Relaxed structures: R-3 CaSnF6(01-12) on F-43m ZnSe(110)

3 cells of CaSnF6(01-12) on 4 of ZnSe(110), with [01-1-1] along [001]; the film is strained by +2.8% and −4.1% in the plane and +0.9% along its normal. The learned potential PET-MAD placed the film on the substrate, for up to three pairs of terminations. DFT then relaxed up to 6 Å on each side of the interface, with the rest of the substrate held and the rest of the film rigid, and the same atoms of each slab alone.

The interface (15 Ca, 90 F, 40 Se, 15 Sn and 40 Zn atoms), relaxed in r2SCAN+rVV10:
200
Lattice="0 5.6447 0 -15.9657 0 0 0 0 51.84" pbc="T T F"
Se -11.977 4.357 6.604
Se -7.986 4.357 6.604
Se -3.995 4.357 6.604
Se -0.003 4.357 6.604
Zn -13.975 3.236 7.237
Zn -9.983 3.236 7.237
Zn -5.992 3.236 7.237
Zn -2 3.236 7.237
Zn -11.973 5.633 8.673
Zn -7.982 5.633 8.673
Zn -3.991 5.633 8.673
Zn 0.001 5.633 8.673
Se -13.971 1.408 8.774
Se -9.979 1.408 8.774
Se -5.988 1.408 8.774
Se -1.996 1.408 8.774
Se -11.974 4.252 10.729
Se -7.982 4.252 10.729
Se -3.991 4.252 10.729
Se 0 4.252 10.729
Zn -13.969 2.833 10.773
Zn -9.977 2.833 10.773
Zn -5.986 2.833 10.773
Zn -1.994 2.833 10.773
Zn -11.974 0 12.743
Zn -7.983 0 12.743
Zn -3.991 0 12.743
Zn 0 0 12.743
Se -13.97 1.411 12.743
Se -9.979 1.411 12.743
Se -5.987 1.411 12.743
Se -1.996 1.411 12.743
Zn -13.97 2.822 14.738
Zn -9.979 2.822 14.738
Zn -5.987 2.822 14.738
Zn -1.996 2.822 14.738
Se -11.974 4.234 14.738
Se -7.983 4.234 14.738
Se -3.991 4.234 14.738
Se 0 4.234 14.738
Zn -11.974 0 16.734
Zn -7.983 0 16.734
Zn -3.991 0 16.734
Zn 0 0 16.734
Se -13.97 1.411 16.734
Se -9.979 1.411 16.734
Se -5.987 1.411 16.734
Se -1.996 1.411 16.734
Zn -13.97 2.822 18.73
Zn -9.979 2.822 18.73
Zn -5.987 2.822 18.73
Zn -1.996 2.822 18.73
Se -11.974 4.234 18.73
Se -7.983 4.234 18.73
Se -3.991 4.234 18.73
Se 0 4.234 18.73
Zn -11.996 0.039 20.672
Zn -7.957 0.021 20.694
Zn -0.013 0.013 20.715
Se -9.976 1.409 20.698
Se -5.967 1.419 20.74
Zn -3.981 5.625 20.741
Se -13.985 1.448 20.759
Se -2.002 1.431 20.768
Zn -9.953 2.834 22.682
Se -7.968 4.215 22.653
Se -4.009 4.18 22.732
Se -0.008 4.247 22.716
Se -11.958 4.254 22.651
Zn -6.011 2.754 22.816
Zn -1.993 2.796 22.844
Zn -13.97 2.873 22.79
Zn -11.919 0.426 24.174
Zn -8.13 0.168 24.417
Zn -15.834 0.23 24.499
Zn -4.007 0.155 24.515
Se -6.077 1.391 24.828
Se -9.976 1.639 24.753
Se -1.969 1.421 24.866
Se -13.867 1.598 24.862
F -15.014 4.491 25.901
F -8.77 4.615 26.134
F -3.751 4.532 26.194
F -11.304 3.732 27.214
F -6.139 3.903 27.378
F -10.662 0.708 27.523
F -0.047 0.822 27.457
F -1.021 3.815 27.52
F -5.062 0.877 27.617
Ca -12.484 1.917 27.786
Ca -7.022 1.899 27.8
Sn -15.255 4.692 27.837
Ca -1.941 1.851 27.897
Sn -9.701 4.681 27.878
Sn -4.463 4.701 28.023
F -13.521 5.598 28.113
F -14.358 3.002 28.269
F -8.883 2.962 28.344
F -8.147 0.093 28.486
F -3.737 2.97 28.551
F -2.819 5.588 28.651
F -10.471 4.772 29.691
F -15.794 4.941 29.702
F -5.325 4.905 29.771
F -11.829 2.131 29.956
F -6.444 2.165 29.978
F -1.118 2.156 29.988
F -14.144 1.525 31.226
F -8.822 1.525 31.229
F -3.492 1.52 31.217
F -13.294 4.157 31.198
F -7.979 4.156 31.213
F -2.661 4.153 31.205
Sn -12.505 2.454 31.792
Sn -7.183 2.454 31.792
Sn -1.861 2.454 31.792
Ca -15.165 5.277 31.789
Ca -9.843 5.277 31.789
Ca -4.521 5.277 31.789
F -11.688 0.762 32.388
F -6.366 0.762 32.388
F -1.045 0.762 32.388
F -10.887 3.408 32.385
F -5.566 3.408 32.385
F -0.244 3.408 32.385
F -13.266 2.753 33.591
F -7.944 2.753 33.591
F -2.622 2.753 33.591
F -14.405 5.617 33.887
F -9.083 5.617 33.887
F -3.761 5.617 33.887
F -10.652 1.971 35.092
F -5.33 1.971 35.092
F -0.008 1.971 35.092
F -11.466 4.972 35.098
F -6.144 4.972 35.098
F -0.822 4.972 35.098
Sn -15.165 0.273 35.687
Sn -9.844 0.273 35.687
Sn -4.522 0.273 35.687
Ca -12.504 3.096 35.685
Ca -7.182 3.096 35.685
Ca -1.861 3.096 35.685
F -13.548 1.227 36.281
F -8.226 1.227 36.281
F -2.905 1.227 36.281
F -14.349 4.226 36.283
F -9.027 4.226 36.283
F -3.706 4.226 36.283
F -15.927 0.573 37.486
F -10.605 0.573 37.486
F -5.283 0.573 37.486
F -11.744 3.436 37.782
F -6.422 3.436 37.782
F -1.1 3.436 37.782
F -14.127 2.791 38.993
F -8.805 2.791 38.993
F -3.483 2.791 38.993
F -13.313 5.434 38.987
F -7.991 5.434 38.987
F -2.669 5.434 38.987
Ca -15.165 0.915 39.58
Ca -9.843 0.915 39.58
Ca -4.521 0.915 39.58
Sn -12.505 3.737 39.582
Sn -7.183 3.737 39.582
Sn -1.861 3.737 39.582
F -11.709 2.036 40.17
F -6.387 2.036 40.17
F -1.065 2.036 40.17
F -10.88 4.677 40.163
F -5.558 4.677 40.163
F -0.236 4.677 40.163
F -13.326 4.027 41.356
F -8.005 4.027 41.356
F -2.683 4.027 41.356
F -14.49 1.242 41.727
F -9.168 1.242 41.727
F -3.846 1.242 41.727
F -11.537 0.492 42.874
F -6.215 0.492 42.874
F -0.893 0.492 42.874
F -10.745 3.228 42.862
F -5.423 3.228 42.862
F -0.101 3.228 42.862
Ca -12.617 4.302 43.422
Ca -7.295 4.302 43.422
Ca -1.973 4.302 43.422
Sn -15.284 1.52 43.523
Sn -9.963 1.52 43.523
Sn -4.641 1.52 43.523
F -13.648 2.482 44.084
F -8.326 2.482 44.084
F -3.004 2.482 44.084
F -14.407 5.473 44.098
F -9.085 5.473 44.098
F -3.763 5.473 44.098
F -10.876 1.81 45.189
F -5.554 1.81 45.189
F -0.233 1.81 45.189

The strained slab of R-3 CaSnF6(01-12) alone (15 Ca, 90 F and 15 Sn atoms), relaxed in r2SCAN+rVV10:
120
Lattice="0 5.6447 0 -15.9657 0 0 0 0 32" pbc="T T F"
F -8.54 3.542 6.699
F -3.222 3.936 6.67
F -13.675 0.02 6.785
F -10.524 0.335 7.249
F -5.426 0.585 7.218
F -0.307 3.88 7.155
F -11.198 3.356 7.451
F -5.813 3.566 7.531
F -0.062 0.898 7.755
Ca -7.169 1.919 8.034
Ca -1.773 2.376 8.016
Sn -4.358 4.778 8.047
Ca -12.343 1.549 8.055
Sn -9.655 4.401 8.08
Sn -14.928 4.934 8.131
F -13.912 3.236 8.236
F -2.921 0.467 8.271
F -8.116 5.584 8.454
F -8.966 2.853 9.093
F -3.478 3.353 9.109
F -13.658 0.242 9.309
F -10.531 5.013 9.747
F -15.926 4.644 9.807
F -5.209 5.267 9.758
F -1.125 2.13 10.147
F -11.759 2.161 10.143
F -6.433 2.213 10.136
F -8.818 1.502 11.4
F -3.519 1.54 11.389
F -13.297 4.175 11.376
F -7.982 4.183 11.384
F -2.627 4.216 11.45
F -14.216 1.596 11.474
Sn -12.522 2.462 11.942
Sn -7.2 2.462 11.942
Sn -1.878 2.462 11.942
Ca -15.183 5.286 11.94
Ca -9.861 5.286 11.94
Ca -4.539 5.286 11.94
F -11.706 0.771 12.538
F -6.384 0.771 12.538
F -1.062 0.771 12.538
F -10.905 3.416 12.536
F -5.583 3.416 12.536
F -0.261 3.416 12.536
F -13.283 2.762 13.741
F -7.961 2.762 13.741
F -2.639 2.762 13.741
F -14.423 5.625 14.037
F -9.101 5.625 14.037
F -3.779 5.625 14.037
F -10.669 1.979 15.242
F -5.348 1.979 15.242
F -0.026 1.979 15.242
F -11.484 4.981 15.248
F -6.162 4.981 15.248
F -0.84 4.981 15.248
Sn -15.183 0.282 15.837
Sn -9.861 0.282 15.837
Sn -4.539 0.282 15.837
Ca -12.522 3.105 15.835
Ca -7.2 3.105 15.835
Ca -1.878 3.105 15.835
F -13.566 1.235 16.431
F -8.244 1.235 16.431
F -2.922 1.235 16.431
F -14.367 4.234 16.434
F -9.045 4.234 16.434
F -3.723 4.234 16.434
F -15.944 0.581 17.637
F -10.622 0.581 17.637
F -5.3 0.581 17.637
F -11.762 3.444 17.932
F -6.44 3.444 17.932
F -1.118 3.444 17.932
F -14.145 2.8 19.144
F -8.823 2.8 19.144
F -3.501 2.8 19.144
F -13.33 5.443 19.137
F -8.008 5.443 19.137
F -2.687 5.443 19.137
Ca -15.183 0.924 19.73
Ca -9.861 0.924 19.73
Ca -4.539 0.924 19.73
Sn -12.522 3.745 19.733
Sn -7.2 3.745 19.733
Sn -1.878 3.745 19.733
F -11.727 2.044 20.32
F -6.405 2.044 20.32
F -1.083 2.044 20.32
F -10.898 4.686 20.314
F -5.576 4.686 20.314
F -0.254 4.686 20.314
F -13.344 4.036 21.506
F -8.022 4.036 21.506
F -2.7 4.036 21.506
F -14.507 1.25 21.877
F -9.185 1.25 21.877
F -3.864 1.25 21.877
F -11.554 0.501 23.024
F -6.232 0.501 23.024
F -0.91 0.501 23.024
F -10.763 3.236 23.012
F -5.441 3.236 23.012
F -0.119 3.236 23.012
Ca -12.635 4.311 23.573
Ca -7.313 4.311 23.573
Ca -1.991 4.311 23.573
Sn -15.302 1.528 23.674
Sn -9.98 1.528 23.674
Sn -4.658 1.528 23.674
F -13.665 2.491 24.234
F -8.343 2.491 24.234
F -3.021 2.491 24.234
F -14.425 5.481 24.248
F -9.103 5.481 24.248
F -3.781 5.481 24.248
F -10.894 1.819 25.339
F -5.572 1.819 25.339
F -0.25 1.819 25.339
